Relaxed point defects in Ba2BiGa11O20 (Cm)

Each is one defect in a periodic cell, named by the atoms that it adds and removes. Nearby atoms may have rearranged, and its site needn't be the most stable one. Unless it was free, the lattice is the bulk crystal's, which may come from another functional.

Ga in place of one O atom (Ba4Bi2Ga23O39, charge +5), loosely relaxed in r2SCAN:
68
Lattice="6.2566 5.8666 4.8875 -6.2566 5.8666 -4.8875 -3.1632 0 9.733" pbc="T T T"
O -4.498 5.869 -1.422
O -1.637 5.869 -0.984
Ga -0.963 4.268 -0.446
Ga -0.966 7.471 -0.446
Ba -7.944 5.867 0.378
Ba -3.719 5.867 1.111
O 1.457 1.788 1.162
O -5.854 4.2 1.178
O -5.853 7.538 1.178
O 1.464 9.953 1.161
O -1.32 4.181 1.371
O -1.326 7.556 1.369
Ga -1.96 2.675 2.108
Ga -1.961 9.062 2.109
O -0.754 1.435 2.927
Ga -6.555 4.253 2.866
Ga -6.553 7.484 2.866
O -0.752 10.301 2.923
Ga 1.168 1.638 2.955
Bi -0.179 5.87 2.985
Ga 1.17 10.099 2.954
O -3.243 2.981 3.387
O -3.241 8.765 3.392
Ga 3.192 4.317 3.536
Ga 3.196 7.421 3.539
O -6.2 5.868 3.628
O -2.541 5.873 3.584
O 1.909 2.957 4.062
O 1.915 8.785 4.064
O 1.885 5.87 4.162
Ba -9.104 5.87 4.345
O -0.671 4.189 4.42
O -0.667 7.55 4.422
Ga -2.545 4.287 4.537
Ga -2.54 7.457 4.538
Ga 0.652 3.33 5.392
Ga 0.658 8.409 5.393
O 3.751 4.604 5.872
O 3.756 7.135 5.867
Ga 2.13 5.868 5.978
O -3.228 4.283 6.209
Ba -5.56 5.872 6.201
O -3.226 7.458 6.21
Ga -3.547 2.573 6.836
O 1.164 4.468 6.786
Ga 4.825 5.869 6.814
O 1.172 7.272 6.787
Ga -3.551 9.167 6.837
O -2.094 1.638 7.413
O -2.097 10.1 7.415
Bi -1.445 5.872 7.779
O -4.711 2.806 8.289
O -4.717 8.93 8.287
Ga 1.499 4.081 8.659
Ga 1.502 7.66 8.66
O 0.189 2.845 9.022
O 0.464 5.87 8.965
O 0.186 8.888 9.018
O -2.271 4.355 9.08
O -2.273 7.382 9.086
Ga -1.157 3.372 10.207
Ga -1.156 8.366 10.209
O 2.137 4.487 10.393
O 2.14 7.252 10.392
Ga 0.788 5.869 10.956
O -0.492 4.481 11.457
O -0.486 7.261 11.459
O 1.146 5.867 12.906

Ga in place of one O atom (Ba4Bi2Ga23O39, charge -1), loosely relaxed in r2SCAN:
68
Lattice="6.2566 5.8666 4.8875 -6.2566 5.8666 -4.8875 -3.1632 0 9.733" pbc="T T T"
O -4.576 5.876 -1.307
Ga -1.072 7.638 -0.566
Ga -0.936 4.313 -0.435
Ba -7.806 5.867 0.024
Ba -0.03 11.623 0.076
O 0.945 2.087 1.09
O -5.971 4.188 1.18
O -1.52 4.2 1.295
Ba -3.817 5.858 1.288
O -1.408 7.513 1.286
Ga -1.816 2.505 2.029
Ga -1.878 9.169 1.988
Bi 0.299 5.864 2.745
Ga 1.23 1.671 2.897
O -0.646 10.182 2.869
Ga -6.594 7.468 2.958
Ga 1.172 10.079 3.001
O -0.637 1.766 3.206
O -3.206 8.734 3.25
O -3.202 2.995 3.274
O -6.019 5.836 3.554
Ga 3.237 7.485 3.726
Ga 3.171 4.383 3.805
O -0.512 7.419 3.923
O -3.165 5.877 4.016
O 1.806 3.039 4.087
O 1.926 5.887 4.226
O 1.848 8.792 4.157
O -0.613 4.492 4.292
Ga -2.432 4.236 4.422
Ga -2.364 7.467 4.352
Ga 0.513 3.412 5.354
Ga 0.376 8.341 5.366
O 3.69 4.494 5.635
O 3.743 7.263 5.608
Ba -5.253 5.196 5.993
O -1.807 8.071 5.995
O 0.204 1.765 6.097
O -2.787 4.005 6.209
Ga 2.371 5.92 6.192
O 1.035 4.519 6.719
O 0.998 7.254 6.703
Ga -3.267 9.093 6.71
Ga -3.396 2.422 6.95
Ga -5.45 8.093 7.039
Bi -1.357 5.923 7.811
Ga -0.41 10.102 7.775
O -2.221 10.186 7.79
O -2.159 1.499 7.865
O 2.78 5.929 8.047
O -4.764 2.968 8.139
Ga 1.695 4.297 8.548
O -4.517 5.889 8.474
Ga 1.682 7.491 8.557
O 0.233 3.003 8.915
O 0.287 8.824 8.989
O 0.329 5.913 9.135
O -2.234 4.464 9.225
O -2.278 7.405 9.153
Ga -1.094 3.342 10.169
Ga -1.034 8.262 10.216
O 2.299 4.56 10.358
O 2.101 7.308 10.482
Ga 0.933 5.821 11.04
O -1.405 9.886 10.983
O -0.255 4.278 11.559
O -0.599 7.131 11.596
O 1.202 5.875 12.942

Ga in place of one O atom (Ba4Bi2Ga23O39, charge -3), loosely relaxed in r2SCAN:
68
Lattice="6.2566 5.8666 4.8875 -6.2566 5.8666 -4.8875 -3.1632 0 9.733" pbc="T T T"
Ga -4.793 7.248 -2.044
Ga -3.674 5.057 -1.746
Ga -1.313 4.52 -0.603
Ga -0.614 7.794 -0.22
Ba -0.004 0.058 0.043
O -1.517 4.216 1.24
O -1.747 7.373 1.186
O 0.018 9.277 1.194
Ba -3.867 5.937 1.437
Ga -1.975 9.092 1.916
Ga -1.748 2.527 1.963
O -0.441 1.426 2.682
Ga -6.525 4.271 2.945
Bi 0.334 6.002 3.004
Ga 0.639 9.661 2.964
O -3.488 8.585 3.071
O -2.98 2.857 3.364
O -5.906 5.964 3.369
O -1.142 9.362 3.623
Ga 3.312 4.255 3.662
Ga 3.322 7.422 3.655
O 1.442 8.095 3.834
O -3.01 5.943 3.869
O 1.997 2.845 3.993
O -0.553 4.222 4.092
O 1.986 5.629 4.253
Ga -2.343 7.696 4.306
Ga -2.395 4.303 4.407
O -0.677 6.924 4.71
Ba -1.604 0.038 4.961
Ga 0.712 3.403 5.21
Ga 0.485 8.215 5.438
O 3.762 4.504 5.61
O 3.693 7.287 5.556
Ba -4.983 6.406 5.789
O 0.212 1.79 5.941
O -2.966 4.177 6.147
O -2.799 7.864 6.095
O 0.281 9.917 6.072
Ga 2.453 5.859 6.184
O 1.068 4.505 6.614
O 1.206 7.273 6.784
Ga -3.441 2.548 6.87
Ga -3.378 9.406 6.899
O -2.125 1.552 7.635
Ga -0.335 1.726 7.707
O -2.071 10.368 7.711
Bi -1.632 5.99 7.929
O 2.85 5.803 8.06
O -4.605 8.914 8.209
O -4.613 2.8 8.28
O -3.88 6.199 8.393
Ga 1.625 4.306 8.486
Ga 1.724 7.468 8.598
O 0.239 3.01 8.908
O 0.501 8.97 9.034
O 0.363 5.87 9.074
O -2.379 4.363 9.203
O -1.924 7.707 9.255
Ga -1.1 3.464 10.161
O 2.143 4.49 10.404
O 2.215 7.252 10.444
Ga -0.827 8.844 10.499
O -1.312 1.772 10.77
Ga 0.819 5.897 10.968
O -0.519 4.523 11.532
O -0.384 7.339 11.528
O 1.241 5.844 12.878

Ga in place of one O atom (Ba4Bi2Ga23O39, charge +2, atomic moments summing to 0.7 μB), loosely relaxed in r2SCAN:
68
Lattice="6.2566 5.8666 4.8875 -6.2566 5.8666 -4.8875 -3.1632 0 9.733" pbc="T T T"
Ga -4.861 7.21 -1.968
Ga -4.913 4.605 -1.913
O -1.658 5.929 -0.956
Ga -0.926 4.311 -0.47
Ga -0.898 7.542 -0.463
O -5.778 4.179 1.117
Ga -3.915 3.153 1.202
Ba -3.696 6.427 1.173
O -0.851 3.979 1.342
O -1.275 7.745 1.317
Ga -1.493 2.419 2.088
Ga -1.789 9.352 2.079
Bi 0.361 5.756 2.724
Ga -6.561 4.258 2.82
O -0.447 1.237 2.909
O -3.029 2.843 3.206
O -3.204 8.802 3.217
O -0.481 9.877 3.338
O -6.2 5.911 3.52
O -3.194 5.799 3.641
Ga 3.285 7.488 3.601
Ga 3.279 4.308 3.714
O 1.904 8.876 4.048
O 1.995 2.78 4.097
O -0.59 4.218 4.078
O 1.96 5.833 4.217
Ga -2.455 4.271 4.302
O -0.794 7.168 4.315
Ga -2.647 7.401 4.337
Ba -9.291 5.856 4.635
Ga 0.141 8.633 4.779
Ba -1.744 0.079 5.048
Ga 0.619 3.401 5.249
O 3.805 4.602 5.647
O 3.693 7.497 5.585
Ba -5.297 5.752 5.946
O 0.183 1.796 6.014
O -2.941 4.176 6.065
Ga 2.373 5.927 6.129
O -3.209 7.54 6.072
O 1.186 7.536 6.531
O 0.979 4.577 6.615
Ga -3.501 2.574 6.798
Ga -3.533 9.223 6.751
O -2.091 10.149 7.365
O -2.227 1.597 7.628
Bi -1.383 5.88 7.676
Ga -0.414 1.695 7.757
O 2.738 5.887 8.009
O -4.795 3.036 8.084
O -4.68 8.937 8.199
Ga 1.623 4.306 8.481
Ga 1.618 7.433 8.536
O 0.24 3.006 8.886
O 0.324 8.877 8.941
O -2.219 4.381 9.02
O 0.283 5.953 9.015
O -2.215 7.446 9.049
Ga -1.053 3.398 10.189
Ga -1.029 8.397 10.175
O 1.979 4.494 10.391
O 2.052 7.303 10.411
O -1.324 1.72 10.886
O -1.507 10.008 10.921
Ga 0.741 5.896 10.981
O -0.613 7.256 11.535
O -0.695 4.544 11.586
O 1.177 5.914 12.859

Ga in place of one O atom (Ba4Bi2Ga23O39, charge +4, atomic moments summing to 0.6 μB), loosely relaxed in r2SCAN:
68
Lattice="6.2566 5.8666 4.8875 -6.2566 5.8666 -4.8875 -3.1632 0 9.733" pbc="T T T"
O -4.517 5.871 -1.43
O -1.604 5.87 -1.008
Ga -0.924 4.276 -0.467
Ga -0.923 7.463 -0.467
Ba -7.948 5.869 0.43
Ba -3.725 5.869 1.093
O -5.881 4.203 1.206
O -5.882 7.537 1.206
O -1.303 4.2 1.342
O -1.305 7.539 1.342
Ga -1.956 2.674 2.032
Ga -1.956 9.064 2.032
O -0.767 1.461 2.881
Ga 1.134 1.634 2.931
Ga -6.57 4.254 2.907
Ga -6.57 7.484 2.907
Ga 1.136 10.107 2.931
O -0.765 10.278 2.877
Bi -0.145 5.87 2.997
O -3.238 2.995 3.328
O -3.237 8.747 3.33
Ga 3.209 4.312 3.603
O -6.167 5.869 3.645
O -2.552 5.871 3.561
Ga 3.21 7.425 3.603
O 1.89 2.934 4.058
O 1.893 8.807 4.058
O 1.86 5.871 4.188
O -0.671 4.197 4.413
O -0.669 7.544 4.414
Ga -2.545 4.281 4.5
Ba -9.194 5.869 4.509
Ga -2.543 7.461 4.502
Ga 0.64 3.315 5.386
Ga 0.643 8.425 5.386
O 3.741 4.549 5.728
O 3.744 7.189 5.728
Ga 2.113 5.869 6.014
O -3.205 4.264 6.182
Ba -5.549 5.871 6.208
O -3.205 7.475 6.183
Ga -3.533 2.566 6.843
O 1.111 4.465 6.78
O 1.115 7.275 6.78
Ga -3.534 9.172 6.843
Ga 4.478 5.869 7.053
O -2.117 1.62 7.492
O -2.118 10.118 7.492
Bi -1.389 5.87 7.763
O -4.72 2.845 8.26
O -4.721 8.893 8.26
Ga 1.552 4.105 8.64
Ga 1.554 7.635 8.639
O 0.229 2.868 9.024
O 0.471 5.869 8.984
O 0.228 8.869 9.022
O -2.23 4.36 9.077
O -2.229 7.378 9.08
Ga -1.108 3.392 10.22
Ga -1.106 8.347 10.221
O 2.15 4.484 10.399
O 2.151 7.255 10.398
O -1.641 1.798 10.89
O -1.637 9.942 10.89
Ga 0.796 5.869 10.985
O -0.488 4.486 11.501
O -0.485 7.253 11.502
O 1.154 5.868 12.909

Ga in place of one O atom (Ba4Bi2Ga23O39, charge -2, atomic moments summing to 0.5 μB), loosely relaxed in r2SCAN:
68
Lattice="6.2566 5.8666 4.8875 -6.2566 5.8666 -4.8875 -3.1632 0 9.733" pbc="T T T"
Ga -4.83 7.363 -1.91
Ga -3.642 5.389 -1.345
Ga -1.513 4.48 -0.522
Ga -0.784 7.543 -0.477
Ba -0.004 0.097 0.065
O 0.812 9.462 0.996
O -1.5 7.504 1.209
O -1.416 4.233 1.337
Ba -3.888 6.124 1.592
Ga -1.765 2.54 1.999
Ga -1.9 9.168 1.973
O -0.457 1.521 2.801
Ga 1.005 9.803 2.825
Ga -6.575 4.262 2.903
Bi 0.342 5.964 2.945
O -3.301 8.629 3.164
O -3.062 2.86 3.348
O -0.802 9.818 3.27
O -5.995 5.943 3.402
Ga 3.31 4.284 3.685
Ga 3.297 7.402 3.665
O 1.552 8.226 3.807
O 1.934 2.99 4.041
O -3.117 5.852 3.992
O -0.594 4.335 4.197
O 1.994 5.719 4.272
Ga -2.438 4.217 4.44
Ga -2.47 7.538 4.417
O -0.685 7.172 4.492
Ba -1.559 0.039 4.912
Ga 0.651 3.444 5.269
Ga 0.553 8.307 5.36
O 3.838 4.507 5.592
O 3.728 7.299 5.58
Ba -5.161 6.281 5.864
O 0.156 1.841 6.01
O 0.293 9.971 6.06
O -2.92 4.087 6.195
Ga 2.473 5.881 6.186
O -2.917 7.753 6.16
O 1.131 4.497 6.658
O 1.163 7.291 6.728
Ga -3.501 2.494 6.908
Ga -3.413 9.361 6.888
O -2.197 1.517 7.708
O -2.119 10.305 7.714
Ga -0.415 1.716 7.759
Bi -1.676 5.712 7.82
O 2.838 5.834 8.058
O -4.695 8.839 8.143
O -4.739 2.842 8.235
O -3.931 5.962 8.237
Ga 1.629 4.328 8.519
Ga 1.686 7.426 8.567
O 0.291 2.955 8.948
O -2.096 7.465 9.025
O 0.346 5.864 9.061
O 0.386 8.961 9.056
O -2.346 4.242 9.205
Ga -1.066 3.423 10.207
Ga -0.991 8.372 10.181
O 2.149 4.481 10.402
O 2.172 7.255 10.433
O -1.317 1.75 10.875
Ga 0.828 5.861 10.965
O -0.43 7.253 11.495
O -0.52 4.517 11.558
O 1.246 5.85 12.88

Ga in place of one O atom (Ba4Bi2Ga23O39, charge -4, atomic moments summing to 0.5 μB), loosely relaxed in r2SCAN:
68
Lattice="6.2566 5.8666 4.8875 -6.2566 5.8666 -4.8875 -3.1632 0 9.733" pbc="T T T"
Ba -6.212 5.874 -4.831
Ga -4.8 7.273 -1.974
Ga -3.726 5.183 -1.527
Ga -1.404 4.553 -0.573
Ga -0.629 7.78 -0.216
Ba -7.826 5.865 0.061
O -1.78 7.343 1.176
O -0.112 9.268 1.198
O -1.463 4.218 1.279
Ba -3.913 5.966 1.544
Ga -1.719 2.516 1.946
Ga -1.962 9.086 1.92
O -0.437 1.407 2.678
Ga 0.693 9.675 2.877
Ga -6.558 4.244 2.981
Bi 0.32 6.006 2.997
O -3.486 8.582 3.073
O -2.924 2.827 3.364
O -5.947 5.96 3.384
Ga 3.327 7.434 3.619
O -1.116 9.35 3.64
Ga 3.315 4.277 3.659
O 1.459 8.119 3.789
O -3.009 5.934 3.921
O 1.972 2.913 3.996
O -0.551 4.242 4.108
O 1.995 5.665 4.227
Ga -2.343 7.699 4.324
Ga -2.394 4.282 4.408
O -0.663 6.939 4.712
Ga 0.698 3.417 5.23
Ga 0.51 8.253 5.402
O 3.732 7.289 5.526
O 3.732 4.496 5.606
Ba -5.042 6.294 5.834
O 0.166 1.817 5.964
O -2.96 4.152 6.147
O -2.854 7.824 6.097
O 0.28 9.922 6.099
Ga 2.466 5.864 6.155
O 1.062 4.52 6.62
O 1.258 7.275 6.72
Ga -3.454 2.534 6.877
Ga -3.405 9.382 6.882
O -2.089 10.393 7.607
O -2.156 1.581 7.722
Ga -0.366 1.725 7.734
Bi -1.65 5.961 7.937
O 2.873 5.792 8.04
O -4.656 2.859 8.245
O -4.616 8.914 8.213
O -3.896 6.181 8.387
Ga 1.622 4.304 8.48
Ga 1.776 7.431 8.556
O 0.231 3.011 8.916
O 0.613 8.902 8.927
O 0.384 5.869 9.052
O -2.384 4.368 9.234
O -1.944 7.68 9.226
Ga -1.105 3.456 10.178
O 2.136 4.477 10.385
O 2.268 7.225 10.435
Ga -0.757 8.883 10.383
O -1.303 1.771 10.822
Ga 0.836 5.907 10.953
O -0.504 4.535 11.527
O -0.336 7.363 11.479
O 1.263 5.853 12.874

Ga in place of one Ba atom (Ba3Bi2Ga23O40, charge +1), loosely relaxed in r2SCAN:
68
Lattice="6.2566 5.8666 4.8875 -6.2566 5.8666 -4.8875 -3.1632 0 9.733" pbc="T T T"
O -4.465 5.869 -1.492
O -1.529 5.865 -0.984
Ga -0.861 4.266 -0.405
Ga -0.863 7.464 -0.404
Ba -3.704 5.861 1.051
O -1.354 4.106 1.346
O -1.356 7.624 1.346
Ga -1.901 2.46 2.007
Ga -1.899 9.273 2.005
Ga 1.094 1.611 2.837
Ga 1.102 10.123 2.838
Ga -6.574 4.233 2.973
Bi 0.1 5.865 2.991
Ga -6.568 7.499 2.97
O -0.692 1.663 3.093
O -0.687 10.08 3.079
O -3.235 2.937 3.27
O -3.226 8.806 3.278
O -3.018 5.873 3.621
O -6.206 5.866 3.662
Ga 3.223 4.207 3.751
Ga 3.227 7.522 3.755
O 1.81 2.898 4.037
O 1.82 8.842 4.046
O 1.941 5.867 4.182
Ga -2.582 4.274 4.377
O -0.701 4.367 4.362
O -0.693 7.374 4.354
Ga -2.574 7.466 4.381
Ga 0.548 3.346 5.333
Ga 0.553 8.387 5.335
O 3.556 4.425 5.605
O 3.565 7.297 5.609
O 0.18 1.72 6.106
O 0.173 10.01 6.108
O -3.058 4.188 6.15
Ba -5.562 5.873 6.231
Ga 2.328 5.863 6.151
O -3.044 7.553 6.156
O 0.909 4.502 6.719
O 0.911 7.226 6.716
Ga -3.57 2.583 6.828
Ga -3.571 9.154 6.833
Bi -1.275 5.869 7.681
O -2.242 1.524 7.751
O -2.247 10.211 7.761
O 2.742 5.867 8.024
O -4.747 2.945 8.21
O -4.755 8.779 8.205
Ga 1.669 4.288 8.542
Ga 1.67 7.446 8.539
O 0.315 2.932 8.999
O 0.309 8.793 8.992
O -2.17 4.344 9.104
O 0.329 5.866 9.108
O -2.172 7.389 9.109
Ba 4.661 5.868 9.776
Ga -0.999 3.42 10.243
Ga -0.996 8.312 10.246
O 2.16 4.499 10.459
O 2.159 7.237 10.456
O -1.53 1.788 10.831
O -1.511 9.947 10.836
Ga 0.832 5.867 11.011
O -0.403 4.489 11.615
O -0.402 7.244 11.619
O 1.425 5.865 13.017
Ga 3.215 5.871 13.225

Ga in place of one Ba atom (Ba3Bi2Ga23O40, charge -1), loosely relaxed in r2SCAN:
68
Lattice="6.2566 5.8666 4.8875 -6.2566 5.8666 -4.8875 -3.1632 0 9.733" pbc="T T T"
O -4.425 5.867 -1.455
O -1.508 5.868 -0.978
Ga -0.872 4.241 -0.425
Ga -0.871 7.494 -0.426
Ba -3.692 5.867 1.089
O -5.962 4.172 1.191
O -1.332 4.056 1.33
O -1.333 7.679 1.329
Ga -1.868 2.409 2.003
Ga -1.87 9.325 2.003
Ga 1.145 1.606 2.847
Ga 1.146 10.128 2.847
Ga -6.585 4.266 2.93
Ga -6.586 7.468 2.931
Bi 0.091 5.869 2.993
O -0.648 1.642 3.099
O -0.648 10.098 3.093
O -3.194 2.919 3.271
O -3.192 8.817 3.273
O -5.96 5.866 3.562
O -2.84 5.868 3.593
Ga 3.264 4.278 3.707
Ga 3.265 7.454 3.708
O 1.867 2.909 4.024
O 1.869 8.824 4.023
O 1.871 5.868 4.205
Ga -2.543 4.248 4.384
O -0.664 4.332 4.381
O -0.664 7.407 4.379
Ga -2.542 7.487 4.386
Ga 0.623 3.336 5.335
Ga 0.626 8.398 5.335
O 3.528 4.426 5.607
O 3.534 7.303 5.609
O 0.293 1.696 6.079
O -3.079 4.169 6.133
Ga 2.317 5.866 6.146
O -3.08 7.565 6.133
Ba -5.549 5.868 6.196
O 0.923 4.508 6.721
O 0.924 7.226 6.72
Ga -3.484 2.51 6.854
Ga -3.484 9.224 6.853
O -2.167 1.487 7.631
O -2.166 10.248 7.628
Bi -1.276 5.868 7.687
O 2.751 5.867 8.028
O -4.738 2.936 8.174
O -4.738 8.799 8.173
Ga 1.668 4.28 8.542
Ga 1.668 7.454 8.542
O 0.307 2.937 8.938
O 0.307 8.797 8.938
O -2.181 4.334 9.073
O 0.316 5.868 9.1
O -2.181 7.402 9.075
Ba 4.633 5.864 9.851
Ga -0.976 3.419 10.205
Ga -0.975 8.315 10.206
O 2.113 4.477 10.434
O 2.116 7.257 10.434
O -1.358 1.795 10.892
O -1.357 9.939 10.893
Ga 0.827 5.867 11.043
O -0.493 4.509 11.58
O -0.492 7.226 11.58
O 1.273 5.866 12.949
Ga 3.207 5.866 13.98

Ga in place of one Ba atom (Ba3Bi2Ga23O40, charge +2, atomic moments summing to 0.9 μB), loosely relaxed in r2SCAN:
68
Lattice="6.2566 5.8666 4.8875 -6.2566 5.8666 -4.8875 -3.1632 0 9.733" pbc="T T T"
O -4.456 5.869 -1.48
O -1.539 5.865 -0.978
Ga -0.877 4.263 -0.406
Ga -0.879 7.468 -0.406
Ba -3.718 5.863 1.068
O -1.343 4.096 1.355
O -1.345 7.634 1.355
Ga -1.917 2.467 1.997
Ga -1.916 9.265 1.996
Ga 1.142 1.61 2.838
Ga 1.147 10.125 2.84
Ga -6.582 4.235 2.973
Bi 0.12 5.867 2.96
Ga -6.579 7.498 2.971
O -0.679 10.13 3.049
O -0.682 1.609 3.056
O -3.212 2.918 3.29
O -3.206 8.823 3.297
O -2.983 5.87 3.63
Ga 3.228 4.215 3.736
O -6.191 5.866 3.651
Ga 3.23 7.516 3.739
O 1.824 2.888 4.048
O 1.831 8.85 4.054
O 1.941 5.867 4.181
O -0.679 4.318 4.316
O -0.675 7.422 4.313
Ga -2.567 4.27 4.389
Ga -2.562 7.468 4.391
Ga 0.564 3.341 5.346
Ga 0.568 8.392 5.348
O 3.56 4.437 5.602
O 3.566 7.288 5.605
O 0.161 1.719 6.1
Ga 2.307 5.865 6.15
O 0.158 10.012 6.101
O -3.038 4.184 6.16
Ba -5.541 5.871 6.217
O -3.03 7.554 6.163
O 0.931 4.502 6.714
O 0.932 7.228 6.713
Ga -3.572 2.582 6.835
Ga -3.573 9.154 6.838
Bi -1.32 5.868 7.709
O -2.249 1.517 7.752
O -2.251 10.217 7.758
O 2.748 5.867 8.024
O -4.758 2.945 8.208
O -4.764 8.782 8.204
Ga 1.659 4.287 8.552
Ga 1.66 7.447 8.55
O 0.309 2.935 8.993
O 0.304 8.793 8.989
O -2.185 4.344 9.11
O 0.328 5.866 9.102
O -2.187 7.388 9.114
Ba 4.609 5.869 9.838
Ga -1.006 3.418 10.238
Ga -1.006 8.316 10.24
O 2.148 4.496 10.462
O 2.148 7.239 10.46
O -1.541 1.785 10.825
O -1.531 9.95 10.828
Ga 0.82 5.867 11.009
O -0.424 4.493 11.612
O -0.422 7.242 11.614
O 1.414 5.865 13.02
Ga 3.205 5.869 13.239

Ga in place of one Bi atom (Ba4BiGa23O40, charge -2), loosely relaxed in r2SCAN:
68
Lattice="6.2566 5.8666 4.8875 -6.2566 5.8666 -4.8875 -3.1632 0 9.733" pbc="T T T"
Ba -6.259 5.865 -4.872
O -4.489 5.862 -1.353
O -1.616 5.866 -1.012
Ga -0.923 4.274 -0.435
Ga -0.924 7.457 -0.435
Ba -3.743 5.866 1.168
O -1.486 4.14 1.318
O -1.486 7.59 1.318
Ga -1.904 2.475 2.004
Ga -1.907 9.254 2.004
O -0.587 1.564 2.868
Ga 1.229 1.624 2.896
Bi 0.196 5.865 2.905
Ga 1.226 10.102 2.896
O -0.589 10.162 2.869
O -3.148 2.884 3.33
O -3.15 8.844 3.331
O -6.002 5.864 3.473
Ga 3.267 4.285 3.664
O -2.929 5.863 3.677
Ga 3.268 7.445 3.664
O 1.908 2.915 4.062
O 1.906 8.81 4.059
O 1.907 5.865 4.209
O -0.624 4.303 4.271
O -0.629 7.423 4.276
Ga -2.502 4.252 4.423
Ga -2.507 7.474 4.423
Ga 0.619 3.386 5.332
Ga 0.618 8.341 5.331
O 3.783 4.501 5.536
O 3.785 7.229 5.535
O 0.198 1.742 6.014
O 0.205 9.987 6.014
O -3.238 4.104 6.06
Ba -5.317 5.862 6.103
O -3.247 7.623 6.059
Ga 2.456 5.865 6.151
O 1.244 4.426 6.652
O 1.248 7.306 6.653
Ga -3.496 2.486 6.859
Ga -3.499 9.242 6.857
O -2.18 1.556 7.714
O -2.178 10.177 7.701
Ga -0.361 1.631 7.773
Ga -0.359 10.098 7.772
Ga -1.41 5.868 7.915
O 2.823 5.864 8.045
O -4.751 2.917 8.185
O -4.747 8.82 8.19
Ga 1.636 4.327 8.549
Ga 1.638 7.403 8.55
O 0.305 2.927 8.919
O 0.308 8.805 8.921
O 0.324 5.867 9.076
O -2.261 4.327 9.202
O -2.261 7.408 9.199
Ba 4.641 5.863 9.8
Ga -1.01 3.391 10.166
Ga -1.008 8.339 10.166
O 2.103 4.492 10.444
O 2.107 7.236 10.445
O -1.348 1.723 10.883
O -1.35 10.005 10.884
Ga 0.777 5.865 10.98
O -0.573 4.48 11.57
O -0.57 7.249 11.568
O 1.197 5.865 12.871

Ga in place of one Bi atom (Ba4BiGa23O40, charge -1, atomic moments summing to 0.7 μB), loosely relaxed in r2SCAN:
68
Lattice="6.2566 5.8666 4.8875 -6.2566 5.8666 -4.8875 -3.1632 0 9.733" pbc="T T T"
Ga -5.031 7.484 -1.995
O -4.439 5.862 -1.388
O -1.549 5.866 -1.047
Ga -0.94 4.256 -0.444
Ga -0.938 7.474 -0.444
Ba -3.753 5.866 1.16
O -1.451 4.128 1.311
O -1.451 7.602 1.311
Ga -1.894 2.47 2
Ga -1.895 9.26 2.001
O -0.589 1.557 2.878
Bi 0.174 5.866 2.923
Ga 1.224 10.108 2.892
O -0.591 10.171 2.88
O -3.15 2.893 3.317
O -3.152 8.836 3.317
O -6.012 5.864 3.482
Ga 3.262 4.289 3.666
O -2.923 5.864 3.671
Ga 3.263 7.44 3.666
O 1.912 2.912 4.05
O 1.91 8.812 4.048
O 1.902 5.865 4.204
O -0.628 4.303 4.283
O -0.631 7.425 4.287
Ga -2.503 4.252 4.416
Ga -2.507 7.476 4.416
Ba 6.247 5.863 4.892
Ga 0.626 3.37 5.324
Ga 0.625 8.359 5.324
O 3.756 4.494 5.543
O 3.758 7.235 5.542
O 0.213 1.724 6.008
O 0.218 10.006 6.008
O -3.163 4.128 6.094
Ba -5.334 5.861 6.089
Ga 2.428 5.865 6.146
O -3.17 7.599 6.093
O 1.184 4.442 6.653
O 1.187 7.29 6.654
Ga -3.495 2.488 6.838
Ga -3.497 9.241 6.837
O -2.185 1.568 7.707
O -2.183 10.164 7.698
Ga -0.366 1.621 7.759
Ga -0.365 10.108 7.759
O 2.784 5.865 8.046
O -4.745 2.913 8.172
O -4.742 8.822 8.177
Ga -1.448 5.864 8.26
Ga 1.645 4.299 8.525
Ga 1.648 7.432 8.526
O 0.3 2.924 8.905
O 0.303 8.808 8.906
O 0.277 5.867 9.067
O -2.244 4.358 9.205
O -2.243 7.373 9.202
Ba 4.642 5.864 9.787
Ga -0.978 3.374 10.178
Ga -0.978 8.354 10.176
O 2.082 4.484 10.425
O 2.085 7.245 10.425
O -1.371 1.728 10.87
O -1.373 9.999 10.87
Ga 0.784 5.865 10.993
O -0.56 4.484 11.558
O -0.559 7.245 11.557
O 1.197 5.865 12.875

Bi in place of one O atom (Ba4Bi3Ga22O39, charge +1), loosely relaxed in r2SCAN:
68
Lattice="6.2566 5.8666 4.8875 -6.2566 5.8666 -4.8875 -3.1632 0 9.733" pbc="T T T"
Ga -4.94 7.394 -1.882
O -1.512 5.819 -1.141
Ga -0.8 4.161 -0.486
Bi -3.66 5.289 -0.527
Ga -0.92 7.46 -0.436
Ba -0.055 11.682 0.105
O -5.865 4.161 1.001
O -0.992 3.999 1.301
O -1.365 7.641 1.337
Ba -4.182 7.208 1.909
Ga -1.754 2.469 1.983
Ga -1.758 9.316 2.064
Ga -6.543 4.3 2.737
Ga 1.338 9.739 2.652
O -0.508 1.436 2.845
O -0.41 10.217 2.837
Bi 0.296 6.015 2.869
O -3.074 2.89 3.25
O -6.159 6.014 3.303
O -2.999 8.935 3.468
Ga 3.319 7.395 3.641
Ga 3.202 4.261 3.722
O 1.569 8.204 3.713
O -3.258 5.943 3.912
O 1.803 2.935 4.161
O -0.738 4.502 4.156
Ga -2.575 4.292 4.339
O 1.898 5.681 4.265
O -0.714 7.324 4.423
Ga -2.508 7.488 4.595
Ba -1.607 11.668 4.865
Ga 0.388 3.538 5.224
Ga 0.612 8.306 5.316
O 3.728 4.46 5.63
O 3.667 7.307 5.551
Ba -5.324 5.819 5.849
O -0.382 2.04 5.994
O -3.038 4.137 6.114
Ga 2.413 5.837 6.148
O -7.527 7.539 6.079
O -3.133 7.562 6.287
O 1.07 4.396 6.699
O 1.028 7.187 6.683
Ga -3.583 2.513 6.798
Ga -3.505 9.262 6.911
O -2.102 10.219 7.536
Bi -1.318 5.82 7.662
Ga -0.743 1.762 7.795
O -2.504 1.704 8.033
O 2.79 5.849 8.019
O -4.893 3.027 8.073
O -4.736 8.852 8.262
Ga 1.751 7.467 8.49
Ga 1.637 4.337 8.574
O 0.401 8.872 8.8
O 0.295 2.881 8.91
O 0.322 5.877 9.042
O -2.229 7.314 9.038
O -2.125 4.328 9.056
Ga -0.898 8.24 9.978
Ga -0.982 3.342 10.24
O 2.15 7.219 10.382
O 2.038 4.441 10.453
O -1.432 9.866 10.618
Ga 0.805 5.833 11.009
O -0.45 7.232 11.426
O -0.578 4.48 11.589
O 1.188 5.842 12.907
